Relaxed structures: Fm-3m Al(111) on Pnnm Zr2Se(010)

14 cells of Al(111) on 2 of Zr2Se(010), with [2-31] along [001]; the film is strained by −1.8% and −2.8% in the plane and +1.9% along its normal. The learned potential PET-MAD placed the film on the substrate, for up to three pairs of terminations. DFT then relaxed up to 6 Å on each side of the interface, with the rest of the substrate held and the rest of the film rigid, and the same atoms of each slab alone.

The interface (Al84Se24Zr48), relaxed in r2SCAN+rVV10:
156
Lattice="7.2359 0 0 0 12.6612 0 0 0 43.2" pbc="T T F"
Se 3.613 10.351 7.247
Se 7.231 10.351 7.247
Zr 0.002 0.288 8.053
Zr 3.62 0.288 8.053
Se 0.002 3.145 8.27
Se 3.62 3.145 8.27
Zr 1.805 5.255 8.368
Zr 5.423 5.255 8.368
Zr 3.616 7.887 8.421
Zr 7.234 7.887 8.421
Zr 1.807 10.755 9.275
Zr 5.425 10.755 9.275
Zr 1.812 1.885 9.965
Zr 5.43 1.885 9.965
Zr 0 4.743 10.772
Zr 3.618 4.743 10.772
Zr 1.811 7.349 10.822
Zr 5.429 7.349 10.822
Se 0 9.406 10.877
Se 3.618 9.406 10.877
Zr 3.615 12.242 11.362
Zr 7.233 12.242 11.362
Se 0.002 2.306 12.005
Se 3.62 2.306 12.005
Zr 1.809 10.121 12.804
Zr 5.427 10.121 12.804
Se 1.809 5.33 12.861
Se 5.427 5.33 12.861
Zr 0 7.318 13.487
Zr 3.618 7.318 13.487
Zr 1.809 0.988 13.592
Zr 5.427 0.988 13.592
Se 0 11.661 14.217
Se 3.618 11.661 14.217
Zr 0 3.791 14.274
Zr 3.618 3.791 14.274
Se 1.809 8.645 15.101
Se 5.427 8.645 15.101
Zr 1.809 5.917 15.748
Zr 5.427 5.917 15.748
Zr 0 1.059 16.223
Zr 3.618 1.059 16.223
Se 1.809 3.115 16.23
Se 5.427 3.115 16.23
Zr 1.809 11.109 16.283
Zr 5.427 11.109 16.283
Zr 3.614 8.261 17.13
Zr 7.234 8.267 17.128
Zr 0.006 4.43 17.859
Zr 3.625 4.432 17.863
Zr 1.815 1.538 18.663
Zr 5.417 1.548 18.665
Se 1.818 9.547 18.833
Se 5.409 9.551 18.816
Zr 3.608 11.601 18.812
Zr 7.23 11.584 18.794
Zr 1.829 6.724 19.162
Zr 5.418 6.734 19.166
Se 1.822 3.999 19.893
Se 5.438 4.029 19.897
Se 7.234 0.948 20.659
Se 3.616 0.964 20.707
Zr 7.215 8.977 20.827
Zr 3.635 9.076 20.951
Zr 0.058 5.283 21.609
Zr 1.734 11.693 21.581
Zr 5.416 11.724 21.55
Zr 3.622 5.129 21.745
Se 1.862 7.233 21.819
Se 5.383 7.186 21.84
Zr 1.765 2.404 22.086
Zr 5.518 2.453 22.063
Al 5.742 9.729 23.521
Al 1.151 9.438 23.591
Al 3.408 10.887 23.664
Al 0.092 11.852 24.033
Al 4.959 0.383 24.112
Al 3.85 2.917 24.204
Al 1.559 4.174 24.158
Al 6.102 4.537 24.151
Al 2.272 0.656 24.254
Al 7.111 1.986 24.347
Al 1.234 6.742 24.394
Al 3.474 8.354 24.416
Al 3.728 5.699 24.537
Al 5.957 7.293 24.467
Al 6.918 10.283 26.263
Al 4.316 11.231 26.372
Al 6.385 0.358 26.505
Al 3.795 1.278 26.543
Al 2.25 9.46 26.54
Al 1.228 2.196 26.624
Al 5.856 3.082 26.566
Al 3.265 4.009 26.602
Al 0.68 4.91 26.574
Al 5.362 5.794 26.641
Al 1.721 12.115 26.58
Al 2.776 6.774 26.707
Al 0.183 7.642 26.677
Al 4.865 8.574 26.674
Al 0.712 0.685 28.902
Al 5.364 1.59 28.902
Al 2.78 2.494 28.902
Al 0.196 3.398 28.902
Al 4.847 4.303 28.902
Al 2.263 5.207 28.902
Al 6.915 6.112 28.902
Al 4.33 7.016 28.902
Al 1.746 7.92 28.902
Al 6.398 8.825 28.902
Al 3.814 9.729 28.902
Al 1.229 10.633 28.902
Al 5.881 11.538 28.902
Al 3.297 12.442 28.902
Al 4.847 0.082 31.243
Al 2.263 0.987 31.243
Al 6.915 1.891 31.243
Al 4.33 2.796 31.243
Al 1.746 3.7 31.243
Al 6.398 4.604 31.243
Al 3.814 5.509 31.243
Al 1.229 6.413 31.243
Al 5.881 7.317 31.243
Al 3.297 8.222 31.243
Al 0.712 9.126 31.243
Al 5.364 10.031 31.243
Al 2.78 10.935 31.243
Al 0.196 11.839 31.243
Al 6.409 0.383 33.58
Al 3.824 1.288 33.58
Al 1.24 2.192 33.58
Al 5.892 3.097 33.58
Al 3.307 4.001 33.58
Al 0.723 4.905 33.58
Al 5.375 5.81 33.58
Al 2.791 6.714 33.58
Al 0.206 7.619 33.58
Al 4.858 8.523 33.58
Al 2.274 9.427 33.58
Al 6.925 10.332 33.58
Al 4.341 11.236 33.58
Al 1.757 12.14 33.58
Al 0.729 0.686 35.939
Al 5.38 1.591 35.939
Al 2.796 2.495 35.939
Al 0.212 3.399 35.939
Al 4.864 4.304 35.939
Al 2.279 5.208 35.939
Al 6.931 6.112 35.939
Al 4.347 7.017 35.939
Al 1.762 7.921 35.939
Al 6.414 8.825 35.939
Al 3.83 9.73 35.939
Al 1.246 10.634 35.939
Al 5.897 11.538 35.939
Al 3.313 12.443 35.939

The strained slab of Fm-3m Al(111) alone (Al84), relaxed in r2SCAN+rVV10:
84
Lattice="7.2359 0 0 0 12.6612 0 0 0 25.6" pbc="T T F"
Al 4.815 0.168 7.016
Al 2.231 1.073 7.016
Al 6.882 1.977 7.016
Al 4.298 2.882 7.016
Al 1.714 3.786 7.016
Al 6.365 4.69 7.016
Al 3.781 5.595 7.016
Al 1.197 6.499 7.016
Al 5.848 7.404 7.016
Al 3.264 8.308 7.016
Al 0.68 9.212 7.016
Al 5.332 10.117 7.016
Al 2.747 11.021 7.016
Al 0.163 11.925 7.016
Al 6.381 0.442 9.333
Al 3.797 1.346 9.333
Al 1.212 2.251 9.333
Al 5.864 3.155 9.333
Al 3.28 4.059 9.333
Al 0.696 4.964 9.333
Al 5.347 5.868 9.333
Al 2.763 6.772 9.333
Al 0.179 7.677 9.333
Al 4.83 8.581 9.333
Al 2.246 9.486 9.333
Al 6.898 10.39 9.333
Al 4.313 11.294 9.333
Al 1.729 12.199 9.333
Al 0.692 0.723 11.629
Al 5.343 1.627 11.629
Al 2.759 2.532 11.629
Al 0.175 3.436 11.629
Al 4.827 4.34 11.629
Al 2.242 5.245 11.629
Al 6.894 6.149 11.629
Al 4.31 7.053 11.629
Al 1.726 7.958 11.629
Al 6.377 8.862 11.629
Al 3.793 9.767 11.629
Al 1.209 10.671 11.629
Al 5.86 11.575 11.629
Al 3.276 12.48 11.629
Al 4.827 0.12 13.969
Al 2.242 1.024 13.969
Al 6.894 1.929 13.969
Al 4.31 2.833 13.969
Al 1.726 3.737 13.969
Al 6.377 4.642 13.969
Al 3.793 5.546 13.969
Al 1.209 6.451 13.969
Al 5.86 7.355 13.969
Al 3.276 8.259 13.969
Al 0.692 9.164 13.969
Al 5.343 10.068 13.969
Al 2.759 10.972 13.969
Al 0.175 11.877 13.969
Al 6.388 0.421 16.306
Al 3.804 1.325 16.306
Al 1.219 2.23 16.306
Al 5.871 3.134 16.306
Al 3.287 4.038 16.306
Al 0.703 4.943 16.306
Al 5.354 5.847 16.306
Al 2.77 6.752 16.306
Al 0.186 7.656 16.306
Al 4.837 8.56 16.306
Al 2.253 9.465 16.306
Al 6.905 10.369 16.306
Al 4.321 11.273 16.306
Al 1.736 12.178 16.306
Al 0.708 0.724 18.666
Al 5.36 1.628 18.666
Al 2.776 2.532 18.666
Al 0.191 3.437 18.666
Al 4.843 4.341 18.666
Al 2.259 5.245 18.666
Al 6.91 6.15 18.666
Al 4.326 7.054 18.666
Al 1.742 7.958 18.666
Al 6.394 8.863 18.666
Al 3.809 9.767 18.666
Al 1.225 10.672 18.666
Al 5.877 11.576 18.666
Al 3.292 12.48 18.666

The interface (Al84Se24Zr48), relaxed in r2SCAN+rVV10:
156
Lattice="7.2359 0 0 0 12.6612 0 0 0 43.2" pbc="T T F"
Se 1.809 5.531 7.344
Se 5.427 5.531 7.344
Zr 1.809 10.104 7.518
Zr 5.427 10.104 7.518
Zr 0.001 7.472 8.062
Zr 3.619 7.472 8.062
Zr 1.809 1.311 8.422
Zr 5.427 1.311 8.422
Se 3.617 11.883 8.588
Se 7.235 11.883 8.588
Zr 3.617 3.945 8.703
Zr 7.235 3.945 8.703
Se 1.809 8.696 9.679
Se 5.427 8.696 9.679
Zr 1.81 5.966 10.248
Zr 5.428 5.966 10.248
Se 1.809 3.145 10.616
Se 5.427 3.145 10.616
Zr 0 1.115 10.765
Zr 3.618 1.115 10.765
Zr 1.809 11.163 10.753
Zr 5.427 11.163 10.753
Zr 3.617 8.203 11.652
Zr 7.235 8.203 11.652
Zr 0 4.44 12.346
Zr 3.618 4.44 12.346
Zr 1.809 1.552 13.184
Zr 5.427 1.552 13.184
Se 1.809 9.546 13.238
Se 5.427 9.546 13.238
Zr 0 11.602 13.245
Zr 3.618 11.602 13.245
Zr 1.809 6.744 13.72
Zr 5.427 6.744 13.72
Se 1.809 4.016 14.367
Se 5.427 4.016 14.367
Zr 0 8.87 15.194
Zr 3.618 8.87 15.194
Se 0 1 15.25
Se 3.618 1 15.25
Zr 1.809 11.673 15.876
Zr 5.427 11.673 15.876
Zr 0 5.343 15.981
Zr 3.618 5.343 15.981
Se 1.809 7.331 16.607
Se 5.427 7.331 16.607
Zr 1.809 2.54 16.663
Zr 5.427 2.54 16.663
Se 3.612 10.337 17.485
Se 7.23 10.343 17.481
Zr 3.62 0.426 18.064
Zr 7.234 0.422 18.069
Se 3.623 3.31 18.54
Se 7.23 3.288 18.543
Zr 1.788 5.339 18.74
Zr 3.618 7.894 18.695
Zr 7.214 7.912 18.694
Zr 5.443 5.336 18.751
Zr 1.806 10.827 19.478
Zr 5.412 10.853 19.463
Zr 1.825 1.87 20.042
Zr 5.417 1.835 20.07
Se 7.196 9.517 21.035
Se 3.632 9.49 21.066
Zr 3.573 4.778 21.244
Zr 0.012 4.858 21.425
Zr 1.797 7.48 21.404
Zr 5.408 7.394 21.494
Zr 0.082 12.217 21.682
Zr 3.51 12.172 21.801
Se 0.011 2.24 21.955
Se 3.606 2.175 21.994
Al 5.17 5.184 23.737
Al 2.564 6.001 23.751
Al 7.218 6.907 23.819
Al 6.633 9.663 23.989
Al 1.505 11.441 24.083
Al 4.602 7.871 24.219
Al 1.98 8.699 24.191
Al 4.023 10.527 24.215
Al 5.989 12.357 24.189
Al 0.919 1.456 24.28
Al 3.031 3.423 24.26
Al 0.454 4.219 24.289
Al 3.511 0.66 24.402
Al 5.58 2.49 24.415
Al 4.034 6.293 26.344
Al 6.595 5.437 26.435
Al 1.459 7.189 26.406
Al 0.937 9.922 26.444
Al 1.968 4.537 26.509
Al 6.135 8.126 26.457
Al 3.522 9 26.518
Al 5.595 10.819 26.454
Al 2.998 11.703 26.544
Al 0.43 12.616 26.505
Al 5.095 0.878 26.576
Al 2.481 1.805 26.567
Al 7.144 2.713 26.552
Al 4.546 3.642 26.558
Al 1.983 0.271 28.814
Al 6.635 1.176 28.814
Al 4.051 2.08 28.814
Al 1.466 2.984 28.814
Al 6.118 3.889 28.814
Al 3.534 4.793 28.814
Al 0.949 5.697 28.814
Al 5.601 6.602 28.814
Al 3.017 7.506 28.814
Al 0.433 8.411 28.814
Al 5.084 9.315 28.814
Al 2.5 10.219 28.814
Al 7.152 11.124 28.814
Al 4.567 12.028 28.814
Al 3.534 0.573 31.155
Al 0.949 1.477 31.155
Al 5.601 2.381 31.155
Al 3.017 3.286 31.155
Al 0.433 4.19 31.155
Al 5.084 5.095 31.155
Al 2.5 5.999 31.155
Al 7.152 6.903 31.155
Al 4.567 7.808 31.155
Al 1.983 8.712 31.155
Al 6.635 9.616 31.155
Al 4.051 10.521 31.155
Al 1.466 11.425 31.155
Al 6.118 12.329 31.155
Al 5.095 0.874 33.491
Al 2.511 1.778 33.491
Al 7.162 2.683 33.491
Al 4.578 3.587 33.491
Al 1.994 4.491 33.491
Al 6.646 5.396 33.491
Al 4.061 6.3 33.491
Al 1.477 7.204 33.491
Al 6.129 8.109 33.491
Al 3.545 9.013 33.491
Al 0.96 9.917 33.491
Al 5.612 10.822 33.491
Al 3.028 11.726 33.491
Al 0.443 12.631 33.491
Al 2 0.272 35.851
Al 6.651 1.176 35.851
Al 4.067 2.081 35.851
Al 1.483 2.985 35.851
Al 6.134 3.889 35.851
Al 3.55 4.794 35.851
Al 0.966 5.698 35.851
Al 5.617 6.602 35.851
Al 3.033 7.507 35.851
Al 0.449 8.411 35.851
Al 5.101 9.316 35.851
Al 2.516 10.22 35.851
Al 7.168 11.124 35.851
Al 4.584 12.029 35.851
